Relaxed structures from a DFT study of the hcp Ru(0001) / 15.8 O atoms per nm² / hcp Ru(0001) junction

They can include metastable forms and reference structures, such as a clean host or a free molecule. Learned potentials proposed many of the starting structures, and made any amorphous part.

The stack (O9Ru90), relaxed in r2SCAN under constraints:
99
Lattice="8.1131 0 0 -4.0565 7.0261 0 0 0 34" pbc="T T F"
Ru 0 1.561 6.5
Ru 2.704 1.561 6.5
Ru 5.409 1.561 6.5
Ru -1.352 3.903 6.5
Ru 1.352 3.903 6.5
Ru 4.057 3.903 6.5
Ru -2.704 6.245 6.5
Ru 0 6.245 6.5
Ru 2.704 6.245 6.5
Ru 0 0 8.631
Ru 2.704 0 8.631
Ru 5.409 0 8.631
Ru -1.352 2.342 8.631
Ru 1.352 2.342 8.631
Ru 4.057 2.342 8.631
Ru -2.704 4.684 8.631
Ru 0 4.684 8.631
Ru 2.704 4.684 8.631
Ru 0 1.561 10.746
Ru 2.704 1.561 10.746
Ru 5.408 1.561 10.746
Ru -1.352 3.903 10.746
Ru 1.352 3.903 10.746
Ru 4.056 3.903 10.746
Ru -2.705 6.245 10.746
Ru 0 6.245 10.746
Ru 2.704 6.245 10.746
Ru 1.352 2.341 12.892
Ru 4.056 2.341 12.892
Ru 6.76 2.341 12.892
Ru 0 4.683 12.892
Ru 2.704 4.683 12.892
Ru 5.408 4.683 12.892
Ru -1.353 7.025 12.892
Ru 1.352 7.025 12.892
Ru 4.056 7.025 12.892
Ru -0.001 1.558 15.048
Ru 2.704 1.558 15.048
Ru 5.408 1.558 15.048
Ru -1.353 3.9 15.048
Ru 1.351 3.9 15.048
Ru 4.056 3.9 15.048
Ru -2.705 6.242 15.048
Ru -0.001 6.242 15.048
Ru 2.704 6.242 15.048
O 1.351 0.779 16.417
O 4.056 0.779 16.417
O 6.76 0.779 16.417
O -0.001 3.121 16.417
O 2.704 3.121 16.417
O 5.408 3.121 16.417
O -1.353 5.463 16.417
O 1.351 5.463 16.417
O 4.056 5.463 16.417
Ru 1.351 0.776 18.429
Ru 4.056 0.776 18.429
Ru 6.76 0.776 18.429
Ru -0.001 3.118 18.429
Ru 2.703 3.118 18.429
Ru 5.408 3.118 18.429
Ru -1.353 5.46 18.429
Ru 1.351 5.46 18.429
Ru 4.056 5.46 18.429
Ru -0.001 1.559 20.494
Ru 2.703 1.559 20.494
Ru 5.408 1.559 20.494
Ru -1.353 3.901 20.494
Ru 1.351 3.901 20.494
Ru 4.055 3.901 20.494
Ru -2.705 6.243 20.494
Ru -0.001 6.243 20.494
Ru 2.703 6.243 20.494
Ru 1.351 0.775 22.639
Ru 4.055 0.775 22.639
Ru 6.76 0.775 22.639
Ru -0.001 3.118 22.639
Ru 2.703 3.118 22.639
Ru 5.407 3.118 22.639
Ru -1.354 5.46 22.639
Ru 1.351 5.46 22.639
Ru 4.055 5.46 22.639
Ru -0.002 1.558 24.771
Ru 2.703 1.558 24.771
Ru 5.407 1.558 24.771
Ru -1.354 3.9 24.771
Ru 1.351 3.9 24.771
Ru 4.055 3.9 24.771
Ru -2.706 6.242 24.771
Ru -0.002 6.242 24.771
Ru 2.703 6.242 24.771
Ru 1.351 0.778 26.902
Ru 4.055 0.778 26.902
Ru 6.759 0.778 26.902
Ru -0.002 3.12 26.902
Ru 2.703 3.12 26.902
Ru 5.407 3.12 26.902
Ru -1.354 5.462 26.902
Ru 1.351 5.462 26.902
Ru 4.055 5.462 26.902

The stack (O9Ru90), relaxed in r2SCAN under constraints:
99
Lattice="8.1131 0 0 -4.0565 7.0261 0 0 0 34" pbc="T T F"
Ru 0 1.561 6.5
Ru 2.704 1.561 6.5
Ru 5.409 1.561 6.5
Ru -1.352 3.903 6.5
Ru 1.352 3.903 6.5
Ru 4.057 3.903 6.5
Ru -2.704 6.245 6.5
Ru 0 6.245 6.5
Ru 2.704 6.245 6.5
Ru 0 0 8.631
Ru 2.704 0 8.631
Ru 5.409 0 8.631
Ru -1.352 2.342 8.631
Ru 1.352 2.342 8.631
Ru 4.057 2.342 8.631
Ru -2.704 4.684 8.631
Ru 0 4.684 8.631
Ru 2.704 4.684 8.631
Ru 0 1.559 10.763
Ru 2.704 1.559 10.763
Ru 5.409 1.559 10.763
Ru -1.352 3.901 10.763
Ru 1.352 3.901 10.763
Ru 4.057 3.901 10.763
Ru -2.704 6.244 10.763
Ru 0 6.244 10.763
Ru 2.704 6.244 10.763
Ru 0 0.001 12.908
Ru 2.704 0.001 12.908
Ru 5.409 0.001 12.908
Ru -1.352 2.343 12.908
Ru 1.352 2.343 12.908
Ru 4.057 2.343 12.908
Ru -2.704 4.685 12.908
Ru 0 4.685 12.908
Ru 2.704 4.685 12.908
Ru 0 1.561 14.973
Ru 2.704 1.561 14.973
Ru 5.409 1.561 14.973
Ru -1.352 3.903 14.973
Ru 1.352 3.903 14.973
Ru 4.057 3.903 14.973
Ru -2.704 6.245 14.973
Ru 0 6.245 14.973
Ru 2.704 6.245 14.973
O 0 1.564 16.985
O 2.704 1.564 16.985
O 5.409 1.564 16.985
O -1.352 3.906 16.985
O 1.352 3.906 16.985
O 4.057 3.906 16.985
O -2.704 6.248 16.985
O 0 6.248 16.985
O 2.704 6.248 16.985
Ru 0 0.001 18.354
Ru 2.704 0.001 18.354
Ru 5.409 0.001 18.354
Ru -1.352 2.343 18.354
Ru 1.352 2.343 18.354
Ru 4.057 2.343 18.354
Ru -2.704 4.685 18.354
Ru 0 4.685 18.354
Ru 2.704 4.685 18.354
Ru 1.352 0.784 20.51
Ru 4.057 0.784 20.51
Ru 6.761 0.784 20.51
Ru 0 3.126 20.51
Ru 2.704 3.126 20.51
Ru 5.409 3.126 20.51
Ru -1.352 5.468 20.51
Ru 1.352 5.468 20.51
Ru 4.057 5.468 20.51
Ru 0 0.004 22.656
Ru 2.704 0.004 22.656
Ru 5.409 0.004 22.656
Ru -1.352 2.346 22.656
Ru 1.352 2.346 22.656
Ru 4.057 2.346 22.656
Ru -2.704 4.688 22.656
Ru 0 4.688 22.656
Ru 2.704 4.688 22.656
Ru 1.352 0.785 24.771
Ru 4.057 0.785 24.771
Ru 6.761 0.785 24.771
Ru 0 3.127 24.771
Ru 2.704 3.127 24.771
Ru 5.409 3.127 24.771
Ru -1.352 5.469 24.771
Ru 1.352 5.469 24.771
Ru 4.057 5.469 24.771
Ru 0 0.004 26.902
Ru 2.704 0.004 26.902
Ru 5.409 0.004 26.902
Ru -1.352 2.346 26.902
Ru 1.352 2.346 26.902
Ru 4.057 2.346 26.902
Ru -2.704 4.688 26.902
Ru 0 4.688 26.902
Ru 2.704 4.688 26.902

The stack (O9Ru89), relaxed in r2SCAN under constraints:
98
Lattice="8.1131 0 0 -4.0565 7.0261 0 0 0 34" pbc="T T F"
Ru 0 1.561 6.5
Ru 2.704 1.561 6.5
Ru 5.409 1.561 6.5
Ru -1.352 3.903 6.5
Ru 1.352 3.903 6.5
Ru 4.057 3.903 6.5
Ru -2.704 6.245 6.5
Ru 0 6.245 6.5
Ru 2.704 6.245 6.5
Ru 0 0 8.631
Ru 2.704 0 8.631
Ru 5.409 0 8.631
Ru -1.352 2.342 8.631
Ru 1.352 2.342 8.631
Ru 4.057 2.342 8.631
Ru -2.704 4.684 8.631
Ru 0 4.684 8.631
Ru 2.704 4.684 8.631
Ru 2.701 1.565 10.748
Ru 5.412 1.565 10.748
Ru -1.354 3.9 10.748
Ru 1.354 3.9 10.748
Ru 4.056 3.903 10.74
Ru -2.708 6.246 10.747
Ru 0 6.246 10.748
Ru 2.708 6.246 10.747
Ru 0 1.562 10.766
Ru 0 0.033 12.895
Ru 2.694 0.006 12.883
Ru 5.419 0.006 12.883
Ru -1.323 2.326 12.895
Ru 1.323 2.326 12.895
Ru 4.056 2.352 12.898
Ru 0 4.673 12.884
Ru 2.714 4.679 12.899
Ru 5.399 4.679 12.899
Ru 2.673 1.554 15.036
Ru 5.439 1.554 15.036
Ru -1.331 3.88 15.036
Ru 1.331 3.88 15.036
Ru 4.056 3.903 15.036
Ru 0 6.247 15.004
Ru -2.713 6.275 15.036
Ru 2.713 6.275 15.036
O 2.696 0.006 16.324
O 5.417 0.006 16.324
O 4.056 2.346 16.343
O 1.369 2.352 16.29
O 6.744 2.352 16.29
O 0 4.674 16.322
O 2.708 4.682 16.342
O 5.405 4.682 16.342
O 4.056 7.005 16.289
Ru 1.354 2.344 18.32
Ru 6.759 2.344 18.32
Ru 4.056 7.024 18.319
Ru 4.057 2.348 18.371
Ru 0 4.688 18.378
Ru 2.708 4.682 18.371
Ru 5.405 4.682 18.371
Ru -1.35 7.025 18.378
Ru 1.35 7.025 18.378
Ru 0 1.56 20.401
Ru 2.697 1.564 20.423
Ru 5.416 1.564 20.423
Ru -1.352 3.894 20.422
Ru 1.351 3.894 20.422
Ru 4.056 3.902 20.436
Ru -2.711 6.249 20.423
Ru 0 6.244 20.434
Ru 2.711 6.249 20.423
Ru 0 0.004 22.567
Ru 2.704 0.002 22.567
Ru 5.409 0.002 22.567
Ru -1.35 2.342 22.567
Ru 1.35 2.342 22.567
Ru 4.056 2.34 22.569
Ru -2.702 4.686 22.568
Ru 0 4.685 22.567
Ru 2.702 4.686 22.568
Ru 0 1.56 24.697
Ru 2.704 1.56 24.697
Ru 5.408 1.56 24.697
Ru -1.353 3.902 24.697
Ru 1.352 3.902 24.697
Ru 4.056 3.902 24.697
Ru -2.705 6.244 24.697
Ru 0 6.244 24.697
Ru 2.704 6.244 24.697
Ru 1.352 2.341 26.828
Ru 4.056 2.341 26.828
Ru 6.761 2.341 26.828
Ru 0 4.683 26.828
Ru 2.704 4.683 26.828
Ru 5.408 4.683 26.828
Ru -1.353 7.025 26.828
Ru 1.352 7.025 26.828
Ru 4.056 7.025 26.828

The stack (O9Ru89), relaxed in r2SCAN under constraints:
98
Lattice="8.1131 0 0 -4.0565 7.0261 0 0 0 34" pbc="T T F"
Ru 0 1.561 6.5
Ru 2.704 1.561 6.5
Ru 5.409 1.561 6.5
Ru -1.352 3.903 6.5
Ru 1.352 3.903 6.5
Ru 4.057 3.903 6.5
Ru -2.704 6.245 6.5
Ru 0 6.245 6.5
Ru 2.704 6.245 6.5
Ru 0 0 8.631
Ru 2.704 0 8.631
Ru 5.409 0 8.631
Ru -1.352 2.342 8.631
Ru 1.352 2.342 8.631
Ru 4.057 2.342 8.631
Ru -2.704 4.684 8.631
Ru 0 4.684 8.631
Ru 2.704 4.684 8.631
Ru -0.007 1.567 10.745
Ru 2.704 1.561 10.745
Ru 5.415 1.567 10.745
Ru 1.344 3.904 10.746
Ru 4.065 3.904 10.746
Ru -2.703 6.236 10.746
Ru -0.002 6.236 10.746
Ru 2.704 6.245 10.73
Ru -1.352 3.903 10.757
Ru 1.348 2.343 12.877
Ru 4.06 2.343 12.877
Ru -1.353 2.364 12.908
Ru -2.686 4.673 12.907
Ru -0.019 4.673 12.907
Ru 2.704 4.686 12.86
Ru -1.353 7.022 12.876
Ru 1.355 7.023 12.862
Ru 4.053 7.024 12.862
Ru -0.021 1.549 15.041
Ru 5.429 1.549 15.041
Ru 1.352 3.926 15.041
Ru 4.057 3.925 15.04
Ru -2.727 6.232 15.041
Ru 0.022 6.232 15.042
Ru 2.704 6.241 14.966
Ru 2.703 1.558 15.054
O 0.031 3.104 16.3
O 5.376 3.104 16.3
O -1.353 5.5 16.299
O 1.364 0.786 16.408
O 4.043 0.787 16.407
O 6.76 0.776 16.385
O 2.704 3.107 16.406
O 1.355 5.465 16.386
O 4.053 5.465 16.386
Ru -0.001 3.12 18.309
Ru 5.409 3.12 18.309
Ru -1.353 5.462 18.308
Ru 1.356 0.78 18.381
Ru 4.052 0.78 18.381
Ru 6.76 0.777 18.379
Ru 2.704 3.115 18.381
Ru 1.352 5.463 18.38
Ru 4.055 5.463 18.38
Ru -0.003 1.571 20.423
Ru 2.704 1.561 20.441
Ru 5.411 1.571 20.423
Ru -1.353 3.903 20.403
Ru 1.341 3.899 20.423
Ru 4.066 3.899 20.423
Ru -2.697 6.237 20.424
Ru -0.009 6.237 20.424
Ru 2.704 6.245 20.433
Ru 1.348 0.776 22.568
Ru 4.059 0.776 22.568
Ru 6.76 0.778 22.569
Ru -0.004 3.121 22.569
Ru 2.703 3.124 22.569
Ru 5.411 3.121 22.569
Ru -1.353 5.459 22.569
Ru 1.351 5.461 22.569
Ru 4.056 5.461 22.569
Ru -0.001 1.561 24.7
Ru 2.703 1.561 24.7
Ru 5.408 1.561 24.7
Ru -1.353 3.903 24.7
Ru 1.351 3.903 24.7
Ru 4.055 3.903 24.7
Ru -2.706 6.245 24.7
Ru -0.001 6.245 24.7
Ru 2.703 6.245 24.7
Ru 1.351 0.78 26.831
Ru 4.055 0.78 26.831
Ru 6.76 0.78 26.831
Ru -0.001 3.122 26.831
Ru 2.703 3.122 26.831
Ru 5.407 3.122 26.831
Ru -1.353 5.464 26.831
Ru 1.351 5.464 26.831
Ru 4.055 5.464 26.831

The stack (O9Ru88), relaxed in r2SCAN under constraints:
97
Lattice="8.1131 0 0 -4.0565 7.0261 0 0 0 34" pbc="T T F"
Ru 0 1.561 6.5
Ru 2.704 1.561 6.5
Ru 5.409 1.561 6.5
Ru -1.352 3.903 6.5
Ru 1.352 3.903 6.5
Ru 4.057 3.903 6.5
Ru -2.704 6.245 6.5
Ru 0 6.245 6.5
Ru 2.704 6.245 6.5
Ru 0 0 8.631
Ru 2.704 0 8.631
Ru 5.409 0 8.631
Ru -1.352 2.342 8.631
Ru 1.352 2.342 8.631
Ru 4.057 2.342 8.631
Ru -2.704 4.684 8.631
Ru 0 4.684 8.631
Ru 2.704 4.684 8.631
Ru 0 1.56 10.764
Ru 2.704 1.56 10.764
Ru 5.409 1.563 10.761
Ru -1.354 3.902 10.763
Ru 1.352 3.901 10.764
Ru 4.058 3.902 10.763
Ru -2.704 6.242 10.763
Ru -0.003 6.242 10.762
Ru 2.707 6.242 10.762
Ru 0.007 0.004 12.91
Ru 2.697 0.004 12.91
Ru 5.409 0 12.882
Ru -1.346 2.346 12.91
Ru 1.352 2.343 12.912
Ru 4.05 2.346 12.91
Ru -2.704 4.685 12.915
Ru -0.001 4.676 12.91
Ru 2.705 4.676 12.91
Ru 5.409 1.55 14.936
Ru 0.007 6.248 14.936
Ru 2.697 6.248 14.936
Ru -0.002 1.559 14.995
Ru 2.706 1.559 14.995
Ru -1.352 3.902 14.985
Ru 1.352 3.904 14.995
Ru 4.057 3.902 14.985
Ru -2.704 6.244 14.985
O -0.004 1.558 16.983
O 2.708 1.558 16.983
O 5.409 1.565 16.966
O -1.336 3.893 17.009
O 1.352 3.907 16.983
O 4.04 3.893 17.009
O -0.004 6.242 16.965
O 2.709 6.242 16.965
O -2.704 6.264 17.009
Ru 0.029 0.004 18.234
Ru 2.675 0.004 18.234
Ru -1.333 2.364 18.234
Ru 4.037 2.364 18.234
Ru -0.011 4.655 18.234
Ru 2.715 4.655 18.234
Ru 1.352 7.024 18.254
Ru 0.036 1.58 20.347
Ru 2.668 1.58 20.347
Ru 5.409 1.562 20.35
Ru 1.352 3.862 20.347
Ru -0.001 6.243 20.35
Ru 2.705 6.243 20.35
Ru -1.373 3.914 20.363
Ru 4.077 3.914 20.362
Ru -2.704 6.218 20.36
Ru 0.001 0.004 22.498
Ru 2.703 0.004 22.498
Ru -1.347 2.34 22.498
Ru 1.352 2.341 22.486
Ru 4.052 2.34 22.498
Ru -2.704 4.683 22.47
Ru 0.004 4.681 22.498
Ru 2.7 4.681 22.498
Ru 1.352 7.025 22.51
Ru 0 1.56 24.61
Ru 2.704 1.56 24.61
Ru 5.409 1.56 24.61
Ru -1.352 3.902 24.61
Ru 1.352 3.902 24.61
Ru 4.057 3.902 24.61
Ru -2.704 6.244 24.61
Ru 0 6.244 24.61
Ru 2.704 6.244 24.61
Ru 1.352 2.34 26.741
Ru 4.057 2.34 26.741
Ru 6.761 2.34 26.741
Ru 0 4.682 26.741
Ru 2.704 4.682 26.741
Ru 5.409 4.682 26.741
Ru -1.352 7.025 26.741
Ru 1.352 7.025 26.741
Ru 4.057 7.025 26.741

The stack (O9Ru90), relaxed in r2SCAN under constraints:
99
Lattice="8.1131 0 0 -4.0565 7.0261 0 0 0 34" pbc="T T F"
Ru 0 1.561 6.5
Ru 2.704 1.561 6.5
Ru 5.409 1.561 6.5
Ru -1.352 3.903 6.5
Ru 1.352 3.903 6.5
Ru 4.057 3.903 6.5
Ru -2.704 6.245 6.5
Ru 0 6.245 6.5
Ru 2.704 6.245 6.5
Ru 0 0 8.631
Ru 2.704 0 8.631
Ru 5.409 0 8.631
Ru -1.352 2.342 8.631
Ru 1.352 2.342 8.631
Ru 4.057 2.342 8.631
Ru -2.704 4.684 8.631
Ru 0 4.684 8.631
Ru 2.704 4.684 8.631
Ru 0 1.562 10.756
Ru 2.704 1.562 10.756
Ru 5.409 1.562 10.756
Ru -1.352 3.904 10.756
Ru 1.352 3.904 10.756
Ru 4.056 3.904 10.756
Ru -2.704 6.246 10.756
Ru 0 6.246 10.756
Ru 2.704 6.246 10.756
Ru 0 0.001 12.899
Ru 2.704 0.001 12.899
Ru 5.409 0.001 12.899
Ru -1.352 2.343 12.899
Ru 1.352 2.343 12.899
Ru 4.056 2.343 12.899
Ru -2.704 4.685 12.899
Ru 0 4.685 12.899
Ru 2.704 4.685 12.899
Ru 0 1.562 15.052
Ru 2.704 1.562 15.052
Ru 5.409 1.562 15.052
Ru -1.352 3.904 15.052
Ru 1.352 3.904 15.052
Ru 4.056 3.904 15.052
Ru -2.704 6.246 15.052
Ru 0 6.246 15.052
Ru 2.704 6.246 15.052
O 0 0.001 16.392
O 2.704 0.001 16.392
O 5.409 0.001 16.392
O -1.352 2.343 16.392
O 1.352 2.343 16.392
O 4.057 2.343 16.392
O -2.704 4.685 16.392
O 0 4.685 16.392
O 2.704 4.685 16.392
Ru 0 0.002 18.437
Ru 2.704 0.002 18.437
Ru 5.409 0.002 18.437
Ru -1.352 2.344 18.437
Ru 1.352 2.344 18.437
Ru 4.057 2.344 18.437
Ru -2.704 4.686 18.437
Ru 0 4.686 18.437
Ru 2.704 4.686 18.437
Ru 0 1.562 20.509
Ru 2.704 1.562 20.509
Ru 5.409 1.562 20.509
Ru -1.352 3.904 20.509
Ru 1.352 3.904 20.509
Ru 4.057 3.904 20.509
Ru -2.704 6.246 20.509
Ru 0 6.246 20.509
Ru 2.704 6.246 20.509
Ru 0 0.003 22.652
Ru 2.704 0.003 22.652
Ru 5.409 0.003 22.652
Ru -1.352 2.345 22.652
Ru 1.352 2.345 22.652
Ru 4.057 2.345 22.652
Ru -2.704 4.687 22.652
Ru 0 4.687 22.652
Ru 2.704 4.687 22.652
Ru 0 1.562 24.781
Ru 2.704 1.562 24.781
Ru 5.409 1.562 24.781
Ru -1.352 3.904 24.781
Ru 1.352 3.904 24.781
Ru 4.057 3.904 24.781
Ru -2.704 6.246 24.781
Ru 0 6.246 24.781
Ru 2.704 6.246 24.781
Ru 0 0.001 26.912
Ru 2.704 0.001 26.912
Ru 5.409 0.001 26.912
Ru -1.352 2.343 26.912
Ru 1.352 2.343 26.912
Ru 4.057 2.343 26.912
Ru -2.704 4.685 26.912
Ru 0 4.685 26.912
Ru 2.704 4.685 26.912

The stack (O9Ru90), relaxed in r2SCAN under constraints:
99
Lattice="8.1131 0 0 -4.0565 7.0261 0 0 0 34" pbc="T T F"
Ru 0 1.561 6.5
Ru 2.704 1.561 6.5
Ru 5.409 1.561 6.5
Ru -1.352 3.903 6.5
Ru 1.352 3.903 6.5
Ru 4.057 3.903 6.5
Ru -2.704 6.245 6.5
Ru 0 6.245 6.5
Ru 2.704 6.245 6.5
Ru 0 0 8.631
Ru 2.704 0 8.631
Ru 5.409 0 8.631
Ru -1.352 2.342 8.631
Ru 1.352 2.342 8.631
Ru 4.057 2.342 8.631
Ru -2.704 4.684 8.631
Ru 0 4.684 8.631
Ru 2.704 4.684 8.631
Ru -0.012 1.555 10.746
Ru 2.704 1.561 10.731
Ru -1.364 3.897 10.746
Ru 1.352 3.903 10.731
Ru -2.716 6.239 10.746
Ru 0 6.245 10.731
Ru 5.427 1.572 10.771
Ru 4.075 3.914 10.771
Ru 2.723 6.256 10.771
Ru 5.409 -0.001 12.873
Ru 1.346 2.338 12.853
Ru 4.057 2.341 12.873
Ru -0.006 4.68 12.853
Ru 2.704 4.683 12.873
Ru -1.358 7.022 12.853
Ru 0.014 0.007 12.956
Ru -1.339 2.349 12.956
Ru -2.691 4.691 12.956
Ru 2.706 1.558 14.951
Ru 1.354 3.9 14.951
Ru 0.002 6.242 14.951
Ru 0.084 1.608 15.059
Ru 5.47 1.592 15.089
Ru 4.118 3.934 15.089
Ru -1.268 3.95 15.059
Ru -2.621 6.292 15.059
Ru 2.766 6.276 15.089
O 4.007 0.749 16.309
O 2.655 3.091 16.309
O 1.303 5.433 16.309
O 6.693 0.738 16.448
O 5.341 3.08 16.448
O 3.989 5.422 16.447
O 0.693 1.959 17.219
O -0.659 4.302 17.219
O -2.011 6.644 17.219
Ru 3.608 0.517 18.322
Ru 2.255 2.859 18.322
Ru 0.903 5.201 18.322
Ru 0.805 0.462 18.527
Ru 6.264 0.49 18.475
Ru -0.548 2.804 18.527
Ru 4.911 2.832 18.475
Ru -1.9 5.146 18.527
Ru 3.559 5.174 18.475
Ru 3.516 2.026 20.479
Ru 6.23 2.031 20.549
Ru 2.164 4.368 20.479
Ru 4.877 4.373 20.549
Ru 0.812 6.71 20.479
Ru 3.525 6.715 20.549
Ru 0.843 2.045 20.579
Ru -0.509 4.387 20.579
Ru -1.861 6.729 20.579
Ru 0.833 0.477 22.686
Ru 3.551 0.484 22.698
Ru 6.232 0.471 22.687
Ru -0.519 2.819 22.686
Ru 2.199 2.826 22.698
Ru 4.88 2.813 22.687
Ru -1.871 5.161 22.686
Ru 0.847 5.168 22.698
Ru 3.528 5.155 22.687
Ru 0.83 2.036 24.814
Ru 3.535 2.036 24.814
Ru 6.239 2.036 24.814
Ru -0.522 4.378 24.814
Ru 2.183 4.378 24.814
Ru 4.887 4.378 24.814
Ru -1.874 6.72 24.814
Ru 0.83 6.72 24.814
Ru 3.535 6.72 24.814
Ru 0.83 0.475 26.945
Ru 3.535 0.475 26.945
Ru 6.239 0.475 26.945
Ru -0.522 2.817 26.945
Ru 2.183 2.817 26.945
Ru 4.887 2.817 26.945
Ru -1.874 5.159 26.945
Ru 0.83 5.159 26.945
Ru 3.535 5.159 26.945

The stack (O9Ru90), relaxed in r2SCAN under constraints:
99
Lattice="8.1131 0 0 -4.0565 7.0261 0 0 0 34" pbc="T T F"
Ru 0 1.561 6.5
Ru 2.704 1.561 6.5
Ru 5.409 1.561 6.5
Ru -1.352 3.903 6.5
Ru 1.352 3.903 6.5
Ru 4.057 3.903 6.5
Ru -2.704 6.245 6.5
Ru 0 6.245 6.5
Ru 2.704 6.245 6.5
Ru 0 0 8.631
Ru 2.704 0 8.631
Ru 5.409 0 8.631
Ru -1.352 2.342 8.631
Ru 1.352 2.342 8.631
Ru 4.057 2.342 8.631
Ru -2.704 4.684 8.631
Ru 0 4.684 8.631
Ru 2.704 4.684 8.631
Ru 0.002 1.563 10.742
Ru 2.702 1.563 10.742
Ru 5.409 1.572 10.73
Ru -1.353 3.906 10.741
Ru 4.057 3.906 10.741
Ru -2.704 6.24 10.744
Ru 1.352 3.903 10.768
Ru 0.004 6.242 10.76
Ru 2.7 6.242 10.76
Ru 0.003 0.003 12.883
Ru 2.701 0.003 12.883
Ru 5.409 0.022 12.862
Ru -1.347 2.344 12.885
Ru 1.352 2.333 12.895
Ru 4.051 2.344 12.885
Ru -2.705 4.691 12.894
Ru -0.002 4.68 12.906
Ru 2.706 4.68 12.906
Ru 5.408 1.622 14.982
Ru -1.37 3.892 15.007
Ru 4.073 3.892 15.007
Ru -0.068 1.598 15.086
Ru 2.771 1.598 15.085
Ru 1.352 3.875 15.102
Ru -2.704 6.202 15.061
Ru 0.051 6.29 15.052
Ru 2.653 6.29 15.052
O -1.26 5.502 16.322
O 3.964 5.502 16.322
O 1.352 0.766 16.376
O 4.096 0.806 16.444
O 6.721 0.806 16.444
O 1.352 5.437 16.411
O -0.059 3.098 16.459
O 2.763 3.098 16.459
O 5.408 4.25 17.583
Ru -1.287 5.322 18.431
Ru 3.991 5.322 18.431
Ru 4.003 0.618 18.458
Ru 6.814 0.618 18.458
Ru 1.352 0.66 18.453
Ru 0.036 2.947 18.487
Ru 2.667 2.947 18.487
Ru 1.352 5.296 18.456
Ru 5.408 2.708 18.585
Ru -0.003 4.505 20.53
Ru 2.706 4.505 20.53
Ru -1.364 6.826 20.524
Ru 1.352 6.838 20.546
Ru 4.067 6.826 20.524
Ru 4.022 2.139 20.576
Ru 6.794 2.139 20.576
Ru 1.352 2.152 20.565
Ru 5.408 4.479 20.564
Ru 1.352 0.588 22.704
Ru 4.05 0.583 22.686
Ru 6.766 0.583 22.686
Ru 0.004 2.942 22.71
Ru 2.699 2.942 22.71
Ru 5.408 2.924 22.696
Ru -1.349 5.275 22.685
Ru 1.352 5.278 22.683
Ru 4.053 5.275 22.685
Ru 1.352 2.149 24.823
Ru 4.056 2.149 24.823
Ru 6.76 2.149 24.823
Ru -0.001 4.492 24.823
Ru 2.704 4.492 24.823
Ru 5.408 4.492 24.823
Ru -1.353 6.834 24.823
Ru 1.352 6.834 24.823
Ru 4.056 6.834 24.823
Ru 1.352 0.588 26.954
Ru 4.056 0.588 26.954
Ru 6.76 0.588 26.954
Ru -0.001 2.93 26.954
Ru 2.704 2.93 26.954
Ru 5.408 2.93 26.954
Ru -1.353 5.272 26.954
Ru 1.352 5.272 26.954
Ru 4.056 5.272 26.954

The stack (O9Ru89), relaxed in r2SCAN under constraints:
98
Lattice="8.1131 0 0 -4.0565 7.0261 0 0 0 34" pbc="T T F"
Ru 0 1.561 6.5
Ru 2.704 1.561 6.5
Ru 5.409 1.561 6.5
Ru -1.352 3.903 6.5
Ru 1.352 3.903 6.5
Ru 4.057 3.903 6.5
Ru -2.704 6.245 6.5
Ru 0 6.245 6.5
Ru 2.704 6.245 6.5
Ru 0 0 8.631
Ru 2.704 0 8.631
Ru 5.409 0 8.631
Ru -1.352 2.342 8.631
Ru 1.352 2.342 8.631
Ru 4.057 2.342 8.631
Ru -2.704 4.684 8.631
Ru 0 4.684 8.631
Ru 2.704 4.684 8.631
Ru -0.002 1.58 10.745
Ru 2.704 1.579 10.745
Ru 5.411 1.58 10.745
Ru -1.352 3.896 10.758
Ru 1.351 3.898 10.756
Ru 4.058 3.898 10.756
Ru -2.707 6.248 10.758
Ru 0.003 6.248 10.758
Ru 2.704 6.25 10.763
Ru -0.001 0.019 12.877
Ru 2.704 0.009 12.867
Ru 5.41 0.019 12.877
Ru -0.006 4.664 12.9
Ru 2.704 4.667 12.894
Ru 5.415 4.664 12.9
Ru 1.343 2.326 12.953
Ru 4.066 2.326 12.953
Ru 6.761 2.327 12.974
Ru -2.711 6.206 14.908
Ru 0.006 6.206 14.908
Ru 2.704 6.205 14.914
Ru -1.352 3.927 15.03
Ru 1.347 3.921 14.971
Ru 4.062 3.921 14.971
Ru 2.705 1.641 15.073
Ru 0.002 1.668 15.147
Ru 5.407 1.668 15.147
O -1.352 6.911 16.17
O 1.356 6.901 16.198
O 4.053 6.901 16.198
O 2.705 1.997 17.142
O 1.344 4.329 17.052
O 4.066 4.329 17.052
O -1.352 4.425 17.054
O -0.038 2.008 17.232
O 5.447 2.008 17.232
Ru 2.705 0.338 18.296
Ru -0.004 0.356 18.297
Ru 5.413 0.356 18.297
Ru -2.684 5.101 18.345
Ru -0.02 5.101 18.345
Ru 1.327 2.785 18.39
Ru 4.082 2.785 18.39
Ru 2.705 5.14 18.383
Ru 2.705 1.964 20.439
Ru -2.7 6.665 20.409
Ru -0.004 6.665 20.409
Ru 2.705 6.69 20.417
Ru -0.029 1.991 20.46
Ru 5.438 1.991 20.46
Ru -1.352 4.299 20.493
Ru 1.345 4.339 20.477
Ru 4.064 4.339 20.477
Ru 0.004 0.418 22.608
Ru 2.704 0.409 22.613
Ru 5.405 0.418 22.608
Ru -1.352 2.751 22.587
Ru 1.35 2.751 22.603
Ru 4.059 2.751 22.603
Ru -2.701 5.109 22.589
Ru -0.003 5.109 22.589
Ru 2.704 5.108 22.594
Ru 0 1.979 24.718
Ru 2.704 1.979 24.718
Ru 5.409 1.979 24.718
Ru -1.352 4.321 24.718
Ru 1.352 4.321 24.718
Ru 4.057 4.321 24.718
Ru -2.704 6.663 24.718
Ru 0 6.663 24.718
Ru 2.704 6.663 24.718
Ru 0 0.418 26.849
Ru 2.704 0.418 26.849
Ru 5.409 0.418 26.849
Ru -1.352 2.76 26.849
Ru 1.352 2.76 26.849
Ru 4.057 2.76 26.849
Ru -2.704 5.102 26.849
Ru 0 5.102 26.849
Ru 2.704 5.102 26.849
